Relaxed surfaces of Y6SbP4 (Cmcm)

Miller indices refer to the conventional cell with roughly a = 4.1 Å, b = 13.2 Å, c = 20.4 Å. A slab's termination, or an adsorbate's site, needn't be the most stable one. Unless it was free, the lattice is the bulk crystal's, which may come from another functional.

A (130) slab (24 P, 6 Sb and 36 Y atoms, net moment 3 μB), relaxed in RPBE with the first 26 atoms held:
66
Lattice="9.0555 0 0 0 20.5518 0 0 0 24.4151" pbc="T T F"
Sb 1.92 5.138 10.747
Y 7.881 5.138 10.677
Y 1.901 15.414 10.729
Sb 7.861 15.414 10.659
Y 5.267 13.536 11.051
Y 5.267 17.292 11.051
P 2.586 12.831 11.361
P 2.586 17.997 11.361
Y 8.946 11.935 11.66
Y 8.946 18.893 11.66
P 6.23 11.145 11.939
P 6.23 19.682 11.939
Y 3.502 0 12.208
Y 3.502 10.276 12.208
P 0.775 0.869 12.476
P 0.775 9.407 12.476
Y 7.114 1.659 12.755
Y 7.114 8.617 12.755
P 4.419 2.555 13.054
P 4.419 7.721 13.054
Y 1.738 3.26 13.364
Y 1.738 7.016 13.364
Y 5.104 5.138 13.686
Sb 5.085 15.414 13.668
Y 8.18 15.414 13.738
Sb 8.199 5.138 13.756
Sb 1.517 15.414 7.533
Y 4.557 15.414 7.926
Y 8.017 13.54 8.176
Y 8.017 17.288 8.176
P 5.339 12.8 8.261
P 5.339 18.028 8.261
Y 2.638 11.963 8.794
Y 2.638 18.865 8.794
P 8.972 11.118 8.851
P 8.972 19.709 8.851
Y 6.235 10.301 9.335
Y 6.235 20.527 9.335
P 3.491 0.873 9.382
P 3.491 9.403 9.382
Y 0.784 1.602 9.862
P 7.169 2.597 9.933
P 7.169 7.679 9.933
Y 0.784 8.674 9.862
Y 4.492 3.185 10.392
Y 4.492 7.091 10.392
Y 2.513 13.461 14.023
Y 2.513 17.367 14.023
P 8.892 12.873 14.482
P 8.892 17.955 14.482
Y 6.221 11.878 14.554
Y 6.221 18.95 14.554
P 3.514 11.149 15.033
P 3.514 19.679 15.033
Y 0.769 0.025 15.08
Y 0.769 10.251 15.08
P 7.088 0.842 15.564
Y 4.367 1.687 15.621
Y 4.367 8.589 15.621
P 7.088 9.433 15.564
P 1.666 2.524 16.154
Y 8.043 3.264 16.239
Y 8.043 7.012 16.239
P 1.666 7.752 16.154
Y 2.448 5.138 16.489
Sb 5.488 5.138 16.882

A (130) slab (24 P, 6 Sb and 36 Y atoms, net moment 3.2 μB), relaxed in RPBE with the first 42 atoms held:
66
Lattice="9.0555 0 0 0 20.5518 0 0 0 24.4151" pbc="T T F"
Sb 1.517 15.414 6.283
Y 4.557 15.414 6.676
Y 8.017 13.54 6.926
Y 8.017 17.288 6.926
P 5.339 12.8 7.011
P 5.339 18.028 7.011
Y 2.638 11.963 7.544
Y 2.638 18.865 7.544
P 8.972 11.118 7.601
P 8.972 19.709 7.601
P 3.491 0.873 8.132
P 3.491 9.403 8.132
Y 6.235 10.301 8.085
Y 6.235 20.527 8.085
Y 0.784 1.602 8.612
Y 0.784 8.674 8.612
P 7.169 2.597 8.683
P 7.169 7.679 8.683
Y 4.492 3.185 9.142
Y 4.492 7.091 9.142
Y 7.881 5.138 9.427
Sb 7.861 15.414 9.409
Sb 1.92 5.138 9.497
Y 1.901 15.414 9.479
Y 5.267 13.536 9.801
Y 5.267 17.292 9.801
P 2.586 12.831 10.111
P 2.586 17.997 10.111
Y 8.946 11.935 10.41
Y 8.946 18.893 10.41
P 6.23 11.145 10.689
P 6.23 19.682 10.689
Y 3.502 0 10.958
Y 3.502 10.276 10.958
P 0.775 0.869 11.226
P 0.775 9.407 11.226
Y 7.114 1.659 11.505
Y 7.114 8.617 11.505
P 4.419 2.555 11.804
P 4.419 7.721 11.804
Y 1.738 3.26 12.114
Y 1.738 7.016 12.114
Y 5.073 5.138 12.531
Sb 8.176 5.138 12.464
Y 8.129 15.414 12.495
Sb 5.031 15.414 12.682
Y 2.497 13.458 12.782
Y 2.497 17.37 12.782
P 8.877 12.876 13.226
P 8.877 17.952 13.226
Y 6.206 11.887 13.31
Y 6.206 18.941 13.31
Y 0.757 0.026 13.83
Y 0.757 10.25 13.83
P 3.5 11.144 13.781
P 3.5 19.684 13.781
P 7.079 0.841 14.314
P 7.079 9.435 14.314
Y 4.357 1.681 14.373
Y 4.357 8.595 14.373
P 1.655 2.524 14.902
P 1.655 7.752 14.902
Y 8.035 3.27 14.973
Y 8.035 7.006 14.973
Y 2.434 5.138 15.254
Sb 5.484 5.138 15.682

A (130) slab with H added as an adsorbate (1 H, 24 P, 6 Sb and 36 Y atoms, net moment 3.4 μB), relaxed in RPBE with the first 42 atoms held:
67
Lattice="9.0555 0 0 0 20.5518 0 0 0 24.4151" pbc="T T F"
Sb 1.517 15.414 6.283
Y 4.557 15.414 6.676
Y 8.017 13.54 6.926
Y 8.017 17.288 6.926
P 5.339 12.8 7.011
P 5.339 18.028 7.011
Y 2.638 11.963 7.544
Y 2.638 18.865 7.544
P 8.972 11.118 7.601
P 8.972 19.709 7.601
P 3.491 0.873 8.132
P 3.491 9.403 8.132
Y 6.235 10.301 8.085
Y 6.235 20.527 8.085
Y 0.784 1.602 8.612
Y 0.784 8.674 8.612
P 7.169 2.597 8.683
P 7.169 7.679 8.683
Y 4.492 3.185 9.142
Y 4.492 7.091 9.142
Y 7.881 5.138 9.427
Sb 7.861 15.414 9.409
Sb 1.92 5.138 9.497
Y 1.901 15.414 9.479
Y 5.267 13.536 9.801
Y 5.267 17.292 9.801
P 2.586 12.831 10.111
P 2.586 17.997 10.111
Y 8.946 11.935 10.41
Y 8.946 18.893 10.41
P 6.23 11.145 10.689
P 6.23 19.682 10.689
Y 3.502 0 10.958
Y 3.502 10.276 10.958
P 0.775 0.869 11.226
P 0.775 9.407 11.226
Y 7.114 1.659 11.505
Y 7.114 8.617 11.505
P 4.419 2.555 11.804
P 4.419 7.721 11.804
Y 1.738 3.26 12.114
Y 1.738 7.016 12.114
Y 5.067 5.138 12.527
Sb 8.174 5.138 12.46
Y 8.131 15.414 12.496
Sb 5.03 15.414 12.678
Y 2.499 13.456 12.781
Y 2.499 17.372 12.781
H 2.746 5.138 13.064
P 8.88 12.875 13.226
P 8.88 17.952 13.226
Y 6.211 11.888 13.311
Y 6.211 18.94 13.311
Y 0.762 0.027 13.824
Y 0.762 10.249 13.824
P 3.503 11.147 13.782
P 3.503 19.681 13.782
P 7.084 0.84 14.319
P 7.084 9.436 14.319
Y 4.37 1.67 14.375
Y 4.37 8.606 14.375
P 1.666 2.53 14.89
P 1.666 7.746 14.89
Y 8.046 3.272 14.966
Y 8.046 7.004 14.966
Y 2.42 5.138 15.273
Sb 5.452 5.138 15.661

A (130) slab with H added as an adsorbate (1 H, 24 P, 6 Sb and 36 Y atoms, net moment 2.2 μB), relaxed in RPBE with the first 42 atoms held:
67
Lattice="9.0555 0 0 0 20.5518 0 0 0 24.4151" pbc="T T F"
Sb 1.517 15.414 6.283
Y 4.557 15.414 6.676
Y 8.017 13.54 6.926
Y 8.017 17.288 6.926
P 5.339 12.8 7.011
P 5.339 18.028 7.011
Y 2.638 11.963 7.544
Y 2.638 18.865 7.544
P 8.972 11.118 7.601
P 8.972 19.709 7.601
P 3.491 0.873 8.132
P 3.491 9.403 8.132
Y 6.235 10.301 8.085
Y 6.235 20.527 8.085
Y 0.784 1.602 8.612
Y 0.784 8.674 8.612
P 7.169 2.597 8.683
P 7.169 7.679 8.683
Y 4.492 3.185 9.142
Y 4.492 7.091 9.142
Y 7.881 5.138 9.427
Sb 7.861 15.414 9.409
Sb 1.92 5.138 9.497
Y 1.901 15.414 9.479
Y 5.267 13.536 9.801
Y 5.267 17.292 9.801
P 2.586 12.831 10.111
P 2.586 17.997 10.111
Y 8.946 11.935 10.41
Y 8.946 18.893 10.41
P 6.23 11.145 10.689
P 6.23 19.682 10.689
Y 3.502 0 10.958
Y 3.502 10.276 10.958
P 0.775 0.869 11.226
P 0.775 9.407 11.226
Y 7.114 1.659 11.505
Y 7.114 8.617 11.505
P 4.419 2.555 11.804
P 4.419 7.721 11.804
Y 1.738 3.26 12.114
Y 1.738 7.016 12.114
Y 5.06 5.138 12.538
Sb 8.179 5.138 12.461
Y 8.122 15.414 12.494
Sb 5.025 15.414 12.679
Y 2.5 13.452 12.783
Y 2.5 17.376 12.783
P 8.877 12.879 13.226
P 8.877 17.949 13.226
Y 6.211 11.874 13.317
Y 6.211 18.954 13.317
Y 0.75 0.023 13.831
Y 0.751 10.253 13.831
P 3.501 11.14 13.782
P 3.501 19.688 13.782
P 7.08 0.85 14.321
P 7.08 9.426 14.321
Y 4.369 1.693 14.377
Y 4.369 8.583 14.377
P 1.661 2.497 14.879
P 1.661 7.779 14.879
Y 8.057 3.309 14.997
Y 8.058 6.967 14.997
Y 2.329 5.138 15.274
Sb 5.417 5.139 15.663
H 0.081 5.138 15.862

A (130) slab with OH added as an adsorbate (1 H, 1 O, 24 P, 6 Sb and 36 Y atoms, net moment 2.6 μB), relaxed in RPBE with the first 42 atoms held:
68
Lattice="9.0555 0 0 0 20.5518 0 0 0 24.4151" pbc="T T F"
Sb 1.517 15.414 6.283
Y 4.557 15.414 6.676
Y 8.017 13.54 6.926
Y 8.017 17.288 6.926
P 5.339 12.8 7.011
P 5.339 18.028 7.011
Y 2.638 11.963 7.544
Y 2.638 18.865 7.544
P 8.972 11.118 7.601
P 8.972 19.709 7.601
P 3.491 0.873 8.132
P 3.491 9.403 8.132
Y 6.235 10.301 8.085
Y 6.235 20.527 8.085
Y 0.784 1.602 8.612
Y 0.784 8.674 8.612
P 7.169 2.597 8.683
P 7.169 7.679 8.683
Y 4.492 3.185 9.142
Y 4.492 7.091 9.142
Y 7.881 5.138 9.427
Sb 7.861 15.414 9.409
Sb 1.92 5.138 9.497
Y 1.901 15.414 9.479
Y 5.267 13.536 9.801
Y 5.267 17.292 9.801
P 2.586 12.831 10.111
P 2.586 17.997 10.111
Y 8.946 11.935 10.41
Y 8.946 18.893 10.41
P 6.23 11.145 10.689
P 6.23 19.682 10.689
Y 3.502 0 10.958
Y 3.502 10.276 10.958
P 0.775 0.869 11.226
P 0.775 9.407 11.226
Y 7.114 1.659 11.505
Y 7.114 8.617 11.505
P 4.419 2.555 11.804
P 4.419 7.721 11.804
Y 1.738 3.26 12.114
Y 1.738 7.016 12.114
Sb 8.171 5.138 12.47
Y 8.122 15.414 12.491
Y 5.05 5.138 12.552
Sb 5.026 15.414 12.677
Y 2.5 13.456 12.781
Y 2.5 17.372 12.781
P 8.878 12.882 13.224
P 8.878 17.946 13.224
Y 6.211 11.879 13.316
Y 6.211 18.95 13.316
Y 0.753 0.015 13.824
Y 0.753 10.262 13.824
P 3.503 11.144 13.78
P 3.503 19.684 13.78
P 7.081 0.844 14.327
P 7.08 9.433 14.326
Y 4.375 1.688 14.375
Y 4.374 8.589 14.375
P 1.674 2.477 14.852
P 1.674 7.799 14.852
Y 8.071 3.301 14.994
Y 8.071 6.975 14.993
Y 2.287 5.138 15.316
Sb 5.363 5.138 15.674
O 0.025 5.138 16.21
H 8.868 5.142 17.158

A (001) slab with P4Y8 beyond the crystal's formula (20 P, 4 Sb and 32 Y atoms, net moment 7.3 μB), relaxed in r2SCAN:
56
Lattice="4.061 0 0 0 13.2612 0 0 0 42.1196" pbc="T T F"
Y 0 6.155 7.807
P 2.031 7.934 8.338
Y 2.031 3.13 9.329
Y 0 9.528 9.369
P 0 4.79 10.106
Y 0 13.254 10.925
Y 2.031 6.627 10.957
P 2.031 1.74 11.682
P 0 8.42 11.816
Y 0 3.55 12.609
Y 2.031 10.182 12.643
P 2.031 5.332 13.447
P 0 12.009 13.372
Y 2.031 0.475 14.11
Y 0 7.075 14.166
Sb 0 2.113 15.945
Sb 2.031 8.784 15.944
Y 2.031 4.392 15.987
Y 0 11.081 15.953
Y 2.031 0.512 17.825
Y 0 7.142 17.822
P 2.031 5.388 18.523
P 0 12.019 18.515
Y 0 3.612 19.423
Y 2.031 10.243 19.406
P 2.031 1.818 20.202
P 0 8.448 20.194
Y 0 0 21.06
Y 2.031 6.631 21.06
P 0 4.813 21.926
P 2.031 11.444 21.917
Y 2.031 3.018 22.714
Y 0 9.649 22.696
P 0 1.242 23.605
P 2.031 7.873 23.597
Y 0 6.119 24.297
Y 2.031 12.75 24.294
Y 2.031 8.869 26.133
Y 0 2.18 26.166
Sb 2.031 4.477 26.176
Sb 0 11.149 26.175
Y 0 6.187 27.954
Y 2.031 12.786 28.01
P 0 1.252 28.748
P 2.031 7.929 28.672
Y 2.031 3.079 29.477
Y 0 9.711 29.51
P 0 4.841 30.303
P 2.031 11.521 30.438
Y 0 0.007 31.195
Y 2.031 6.635 31.162
P 0 8.472 32.014
Y 0 3.733 32.75
Y 2.031 10.131 32.791
P 2.031 5.327 33.782
Y 0 7.106 34.312

A (001) slab with P6Y8 beyond the crystal's formula (22 P, 4 Sb and 32 Y atoms, net moment 6.4 μB), relaxed in r2SCAN:
58
Lattice="4.061 0 0 0 13.2612 0 0 0 42.1196" pbc="T T F"
Y 0 6.128 7.77
P 2.031 7.85 8.266
Y 2.031 3.115 9.331
Y 0 9.6 9.307
P 2.031 11.428 9.95
P 0 4.79 10.092
Y 0 13.162 10.84
Y 2.031 6.63 10.927
P 2.031 1.771 11.689
P 0 8.426 11.783
Y 2.031 10.229 12.528
Y 0 3.559 12.596
P 2.031 5.36 13.436
P 0 12.017 13.387
Y 2.031 0.503 14.096
Y 0 7.101 14.154
Sb 0 2.121 15.94
Y 2.031 4.41 15.98
Sb 2.031 8.786 15.966
Y 0 11.08 15.962
Y 2.031 0.512 17.823
Y 0 7.14 17.827
P 2.031 5.386 18.523
P 0 12.02 18.515
Y 0 3.613 19.422
Y 2.031 10.243 19.407
P 2.031 1.817 20.2
P 0 8.449 20.196
Y 0 0 21.06
Y 2.031 6.631 21.06
P 0 4.813 21.924
P 2.031 11.444 21.919
Y 2.031 3.018 22.713
Y 0 9.648 22.698
P 0 1.241 23.604
P 2.031 7.876 23.597
Y 0 6.121 24.293
Y 2.031 12.749 24.297
Y 2.031 8.851 26.14
Y 0 2.181 26.158
Sb 2.031 4.475 26.154
Sb 0 11.14 26.18
Y 0 6.16 27.966
Y 2.031 12.759 28.023
P 0 1.244 28.733
P 2.031 7.901 28.684
Y 0 9.702 29.524
Y 2.031 3.032 29.591
P 0 4.836 30.337
P 2.031 11.49 30.43
Y 2.031 6.632 31.193
Y 0 0.099 31.28
P 0 8.471 32.028
P 2.031 1.833 32.17
Y 0 3.661 32.813
Y 2.031 10.146 32.789
P 2.031 5.411 33.854
Y 0 7.133 34.35

A (001) slab with P4Y5 beyond the crystal's formula (12 P, 2 Sb and 17 Y atoms, net moment 3.1 μB), relaxed in r2SCAN:
31
Lattice="4.061 0 0 2.0305 6.6306 0 0 0 42.1196" pbc="T T F"
Y 2.031 0.527 7.724
P 2.031 5.426 8.232
Y 4.061 3.669 9.228
P 2.031 1.859 10.035
Y 4.061 0.025 10.88
P 4.061 4.839 11.74
Y 2.031 3.052 12.551
P 4.061 1.263 13.415
Y 4.061 6.147 14.121
Y 4.061 2.203 15.975
Sb 2.031 4.494 15.954
Y 4.061 6.119 17.823
P 4.061 1.243 18.52
Y 2.031 3.018 19.414
P 4.061 4.813 20.197
Y 0 0 21.06
P 2.031 1.818 21.922
Y 4.061 3.612 22.705
P 2.031 5.387 23.6
Y 2.031 0.511 24.296
Y 2.031 4.428 26.145
Sb 4.061 2.137 26.166
Y 2.031 0.484 27.999
P 2.031 5.368 28.705
Y 4.061 3.579 29.568
P 2.031 1.792 30.38
Y 2.031 6.605 31.239
P 4.061 4.771 32.085
Y 2.031 2.962 32.891
P 4.061 1.204 33.887
Y 4.061 6.104 34.395

A (001) slab with P2SbY6 beyond the crystal's formula (22 P, 6 Sb and 36 Y atoms, net moment 7.1 μB), relaxed in r2SCAN:
64
Lattice="4.061 0 0 0 13.2612 0 0 0 45.8231" pbc="T T F"
Y 0 2.261 7.772
Sb 2.031 4.403 8.092
Y 0 6.091 9.521
Y 2.031 12.74 9.5
P 0 1.185 10.206
Y 2.031 3.023 11.073
Y 0 9.671 11.163
P 0 4.823 11.884
P 2.031 11.402 11.872
Y 2.031 6.615 12.741
Y 0 13.255 12.752
P 2.031 1.804 13.596
P 0 8.44 13.592
Y 0 3.598 14.379
Y 2.031 10.22 14.423
P 2.031 5.389 15.257
P 0 12.01 15.283
Y 2.031 0.504 15.969
Y 0 7.131 15.976
Sb 0 2.144 17.824
Y 2.031 4.433 17.811
Sb 2.031 8.775 17.813
Y 0 11.061 17.828
Y 2.031 0.511 19.679
Y 0 7.145 19.677
P 2.031 5.389 20.365
P 0 12.018 20.374
Y 0 3.612 21.26
Y 2.031 10.241 21.266
P 2.031 1.819 22.05
P 0 8.448 22.053
Y 0 0 22.912
Y 2.031 6.631 22.912
P 0 4.813 23.77
P 2.031 11.442 23.773
Y 2.031 3.02 24.557
Y 0 9.65 24.563
P 0 1.243 25.449
P 2.031 7.873 25.458
Y 0 6.116 26.146
Y 2.031 12.75 26.144
Y 0 2.2 27.995
Sb 2.031 4.486 28.01
Y 2.031 8.828 28.012
Sb 0 11.118 27.999
Y 0 6.13 29.847
Y 2.031 12.757 29.854
P 0 1.252 30.54
P 2.031 7.872 30.566
Y 2.031 3.041 31.4
Y 0 9.663 31.444
P 0 4.821 32.231
P 2.031 11.457 32.227
Y 0 0.006 33.071
Y 2.031 6.646 33.082
P 0 8.438 33.939
P 2.031 1.859 33.951
Y 0 3.59 34.66
Y 2.031 10.238 34.75
P 0 12.076 35.617
Y 2.031 0.522 36.323
Y 0 7.17 36.302
Sb 2.031 8.858 37.731
Y 0 11 38.052

A (001) slab (16 P, 4 Sb and 24 Y atoms, net moment 5.1 μB), relaxed in r2SCAN:
44
Lattice="4.061 0 0 0 13.2612 0 0 0 35.6487" pbc="T T F"
Y 0 2.23 7.736
Sb 2.031 4.325 8.018
Y 0 6.149 9.437
Y 2.031 12.735 9.507
P 2.031 7.926 10.108
P 0 1.192 10.199
Y 2.031 3.04 11.048
Y 0 9.6 11.091
P 0 4.84 11.85
P 2.031 11.438 11.873
Y 2.031 6.647 12.691
Y 0 13.257 12.74
P 2.031 1.824 13.589
P 0 8.455 13.609
Y 0 3.624 14.354
Y 2.031 10.255 14.396
P 2.031 5.402 15.249
P 0 12.028 15.282
Y 2.031 0.524 15.972
Y 0 7.143 15.977
Sb 0 2.158 17.832
Y 2.031 4.453 17.812
Sb 2.031 8.789 17.817
Y 0 11.083 17.836
Y 2.031 0.513 19.672
Y 0 7.154 19.676
P 2.031 5.397 20.366
P 0 12.032 20.4
Y 0 3.625 21.253
Y 2.031 10.254 21.295
P 2.031 1.824 22.04
P 0 8.454 22.06
Y 2.031 6.626 22.909
Y 0 0.016 22.958
P 0 4.808 23.775
P 2.031 11.47 23.798
Y 2.031 2.969 24.558
Y 0 9.67 24.6
P 2.031 7.822 25.45
P 0 1.295 25.541
Y 0 6.104 26.142
Y 2.031 12.78 26.212
Sb 0 10.956 27.631
Y 2.031 8.86 27.913

A (001) slab with P2Y3 beyond the crystal's formula (10 P, 2 Sb and 15 Y atoms, net moment 3.1 μB), relaxed in r2SCAN:
27
Lattice="4.061 0 0 2.0305 6.6306 0 0 0 38.9454" pbc="T T F"
Y 4.061 3.558 7.846
P 2.031 1.84 8.373
Y 4.061 0.065 9.318
P 4.061 4.876 10.168
Y 2.031 3.067 11.006
P 4.061 1.267 11.817
Y 4.061 6.165 12.557
Y 4.061 2.206 14.383
Sb 2.031 4.494 14.359
Y 4.061 6.119 16.237
P 4.061 1.244 16.931
Y 2.031 3.018 17.827
P 4.061 4.813 18.611
Y 0 0 19.473
P 2.031 1.817 20.335
Y 4.061 3.612 21.118
P 2.031 5.387 22.014
Y 2.031 0.511 22.709
Sb 4.061 2.137 24.587
Y 2.031 4.424 24.563
Y 2.031 0.466 26.388
P 2.031 5.364 27.128
Y 4.061 3.564 27.939
P 2.031 1.754 28.777
Y 2.031 6.566 29.628
P 4.061 4.791 30.573
Y 2.031 3.073 31.099

A (001) slab with P2Y4 beyond the crystal's formula (18 P, 4 Sb and 28 Y atoms, net moment 6.5 μB), relaxed in r2SCAN:
50
Lattice="4.061 0 0 0 13.2612 0 0 0 38.9454" pbc="T T F"
Y 0 9.693 7.894
P 2.031 11.416 8.41
Y 2.031 6.706 9.405
Y 0 13.159 9.395
P 2.031 1.76 10.097
P 0 8.375 10.219
Y 0 3.449 11.028
Y 2.031 10.174 11.066
P 2.031 5.3 11.767
P 0 11.971 11.854
Y 2.031 0.46 12.539
Y 0 7.031 12.569
Sb 0 2.134 14.337
Sb 2.031 8.741 14.336
Y 2.031 4.43 14.374
Y 0 11.026 14.405
Y 2.031 0.505 16.228
Y 0 7.139 16.236
P 2.031 5.385 16.929
P 0 12.017 16.937
Y 0 3.613 17.826
Y 2.031 10.244 17.84
P 2.031 1.815 18.602
P 0 8.447 18.612
Y 0 0 19.473
Y 2.031 6.631 19.473
P 0 4.814 20.334
P 2.031 11.446 20.344
Y 2.031 3.017 21.106
Y 0 9.648 21.119
P 0 1.244 22.008
P 2.031 7.876 22.016
Y 0 6.122 22.709
Y 2.031 12.756 22.718
Y 0 2.236 24.541
Sb 2.031 4.52 24.61
Y 2.031 8.831 24.571
Sb 0 11.127 24.609
Y 0 6.23 26.376
Y 2.031 12.802 26.407
P 0 1.29 27.091
P 2.031 7.961 27.178
Y 2.031 3.087 27.879
Y 0 9.813 27.917
P 0 4.887 28.726
P 2.031 11.501 28.848
Y 2.031 6.556 29.54
Y 0 0.102 29.55
P 2.031 1.845 30.536
Y 0 3.568 31.051

A (001) slab with SbY beyond the crystal's formula (8 P, 3 Sb and 13 Y atoms, net moment 2.3 μB), relaxed in r2SCAN:
24
Lattice="4.061 0 0 2.0305 6.6306 0 0 0 35.6487" pbc="T T F"
Y 2.031 4.422 7.723
Sb 4.061 2.275 7.931
Y 2.031 0.546 9.431
P 2.031 5.395 10.197
Y 4.061 3.59 11.043
P 2.031 1.793 11.87
Y 2.031 6.617 12.72
P 4.061 4.795 13.589
Y 2.031 2.997 14.368
P 4.061 1.223 15.271
Y 4.061 6.097 15.971
Y 4.061 2.169 17.824
Sb 2.031 4.465 17.824
Y 4.061 6.097 19.678
P 4.061 1.223 20.378
Y 2.031 2.997 21.281
P 4.061 4.795 22.06
Y 2.031 6.617 22.929
P 2.031 1.793 23.779
Y 4.061 3.59 24.606
P 2.031 5.395 25.452
Y 2.031 0.546 26.218
Sb 4.061 2.275 27.718
Y 2.031 4.422 27.926

A (130) slab with N added as an adsorbate (1 N, 24 P, 6 Sb and 36 Y atoms, net moment 3.4 μB), relaxed in RPBE with the first 42 atoms held:
67
Lattice="9.0555 0 0 0 20.5518 0 0 0 24.4151" pbc="T T F"
Sb 1.517 15.414 6.283
Y 4.557 15.414 6.676
Y 8.017 13.54 6.926
Y 8.017 17.288 6.926
P 5.339 12.8 7.011
P 5.339 18.028 7.011
Y 2.638 11.963 7.544
Y 2.638 18.865 7.544
P 8.972 11.118 7.601
P 8.972 19.709 7.601
P 3.491 0.873 8.132
P 3.491 9.403 8.132
Y 6.235 10.301 8.085
Y 6.235 20.527 8.085
Y 0.784 1.602 8.612
Y 0.784 8.674 8.612
P 7.169 2.597 8.683
P 7.169 7.679 8.683
Y 4.492 3.185 9.142
Y 4.492 7.091 9.142
Y 7.881 5.138 9.427
Sb 7.861 15.414 9.409
Sb 1.92 5.138 9.497
Y 1.901 15.414 9.479
Y 5.267 13.536 9.801
Y 5.267 17.292 9.801
P 2.586 12.831 10.111
P 2.586 17.997 10.111
Y 8.946 11.935 10.41
Y 8.946 18.893 10.41
P 6.23 11.145 10.689
P 6.23 19.682 10.689
Y 3.502 0 10.958
Y 3.502 10.276 10.958
P 0.775 0.869 11.226
P 0.775 9.407 11.226
Y 7.114 1.659 11.505
Y 7.114 8.617 11.505
P 4.419 2.555 11.804
P 4.419 7.721 11.804
Y 1.738 3.26 12.114
Y 1.738 7.016 12.114
Y 5.117 5.138 12.543
Sb 8.187 5.138 12.469
Y 8.122 15.414 12.491
Sb 5.026 15.414 12.673
Y 2.503 13.452 12.784
Y 2.503 17.376 12.784
P 8.883 12.882 13.225
P 8.883 17.946 13.225
Y 6.218 11.863 13.325
Y 6.218 18.965 13.325
Y 0.751 0.032 13.839
Y 0.751 10.244 13.839
P 3.509 11.143 13.786
P 3.509 19.685 13.786
P 7.082 0.85 14.306
P 7.082 9.426 14.306
Y 4.395 1.708 14.395
Y 4.395 8.568 14.395
P 1.713 2.474 14.799
P 1.713 7.802 14.799
Y 8.119 3.413 15.201
Y 8.119 6.863 15.201
Y 2.094 5.138 15.561
Sb 5.28 5.138 15.592
N 0.008 5.138 16.043

A (130) slab with N added as an adsorbate (1 N, 24 P, 6 Sb and 36 Y atoms, net moment 1.9 μB), relaxed in RPBE with the first 42 atoms held:
67
Lattice="9.0555 0 0 0 20.5518 0 0 0 24.4151" pbc="T T F"
Sb 1.517 15.414 6.283
Y 4.557 15.414 6.676
Y 8.017 13.54 6.926
Y 8.017 17.288 6.926
P 5.339 12.8 7.011
P 5.339 18.028 7.011
Y 2.638 11.963 7.544
Y 2.638 18.865 7.544
P 8.972 11.118 7.601
P 8.972 19.709 7.601
P 3.491 0.873 8.132
P 3.491 9.403 8.132
Y 6.235 10.301 8.085
Y 6.235 20.527 8.085
Y 0.784 1.602 8.612
Y 0.784 8.674 8.612
P 7.169 2.597 8.683
P 7.169 7.679 8.683
Y 4.492 3.185 9.142
Y 4.492 7.091 9.142
Y 7.881 5.138 9.427
Sb 7.861 15.414 9.409
Sb 1.92 5.138 9.497
Y 1.901 15.414 9.479
Y 5.267 13.536 9.801
Y 5.267 17.292 9.801
P 2.586 12.831 10.111
P 2.586 17.997 10.111
Y 8.946 11.935 10.41
Y 8.946 18.893 10.41
P 6.23 11.145 10.689
P 6.23 19.682 10.689
Y 3.502 0 10.958
Y 3.502 10.276 10.958
P 0.775 0.869 11.226
P 0.775 9.407 11.226
Y 7.114 1.659 11.505
Y 7.114 8.617 11.505
P 4.419 2.555 11.804
P 4.419 7.721 11.804
Y 1.738 3.26 12.114
Y 1.738 7.016 12.114
N 1.499 15.414 11.912
Y 8.432 15.414 12.439
Y 5.08 5.138 12.535
Sb 8.182 5.138 12.467
Sb 5.156 15.414 12.614
Y 2.455 13.596 12.7
Y 2.455 17.232 12.7
P 8.853 12.785 13.243
P 8.853 18.043 13.243
Y 6.195 11.917 13.312
Y 6.195 18.911 13.312
Y 0.776 0.014 13.843
Y 0.776 10.262 13.843
P 3.51 11.143 13.777
P 3.51 19.685 13.777
P 7.076 0.848 14.315
P 7.076 9.428 14.315
Y 4.359 1.662 14.372
Y 4.359 8.613 14.372
P 1.657 2.527 14.907
P 1.657 7.749 14.907
Y 8.037 3.267 14.974
Y 8.037 7.009 14.974
Y 2.446 5.138 15.254
Sb 5.491 5.138 15.687

A (130) slab with C added as an adsorbate (1 C, 24 P, 6 Sb and 36 Y atoms, net moment 3.5 μB), relaxed in RPBE with the first 42 atoms held:
67
Lattice="9.0555 0 0 0 20.5518 0 0 0 24.4151" pbc="T T F"
Sb 1.517 15.414 6.283
Y 4.557 15.414 6.676
Y 8.017 13.54 6.926
Y 8.017 17.288 6.926
P 5.339 12.8 7.011
P 5.339 18.028 7.011
Y 2.638 11.963 7.544
Y 2.638 18.865 7.544
P 8.972 11.118 7.601
P 8.972 19.709 7.601
P 3.491 0.873 8.132
P 3.491 9.403 8.132
Y 6.235 10.301 8.085
Y 6.235 20.527 8.085
Y 0.784 1.602 8.612
Y 0.784 8.674 8.612
P 7.169 2.597 8.683
P 7.169 7.679 8.683
Y 4.492 3.185 9.142
Y 4.492 7.091 9.142
Y 7.881 5.138 9.427
Sb 7.861 15.414 9.409
Sb 1.92 5.138 9.497
Y 1.901 15.414 9.479
Y 5.267 13.536 9.801
Y 5.267 17.292 9.801
P 2.586 12.831 10.111
P 2.586 17.997 10.111
Y 8.946 11.935 10.41
Y 8.946 18.893 10.41
P 6.23 11.145 10.689
P 6.23 19.682 10.689
Y 3.502 0 10.958
Y 3.502 10.276 10.958
P 0.775 0.869 11.226
P 0.775 9.407 11.226
Y 7.114 1.659 11.505
Y 7.114 8.617 11.505
P 4.419 2.555 11.804
P 4.419 7.721 11.804
Y 1.738 3.26 12.114
Y 1.738 7.016 12.114
Sb 8.18 5.107 12.488
Y 8.133 15.402 12.491
Sb 5.031 15.399 12.676
Y 5.133 5.192 12.77
Y 2.474 13.447 12.791
Y 2.519 17.356 12.776
P 8.858 12.861 13.233
P 8.91 17.936 13.221
Y 6.169 11.894 13.316
Y 6.237 18.897 13.298
Y 0.834 0.003 13.815
P 3.455 11.151 13.784
P 3.541 19.661 13.775
Y 0.722 10.205 13.854
P 7.156 0.751 14.29
P 7.026 9.464 14.289
Y 4.454 1.667 14.381
Y 4.333 8.495 14.402
P 1.817 2.621 14.894
Y 8.21 3.114 14.901
C 5.098 6.305 14.936
P 1.489 7.638 14.889
Y 7.55 6.931 14.993
Y 2.838 5.311 15.36
Sb 5.685 4.428 16.013
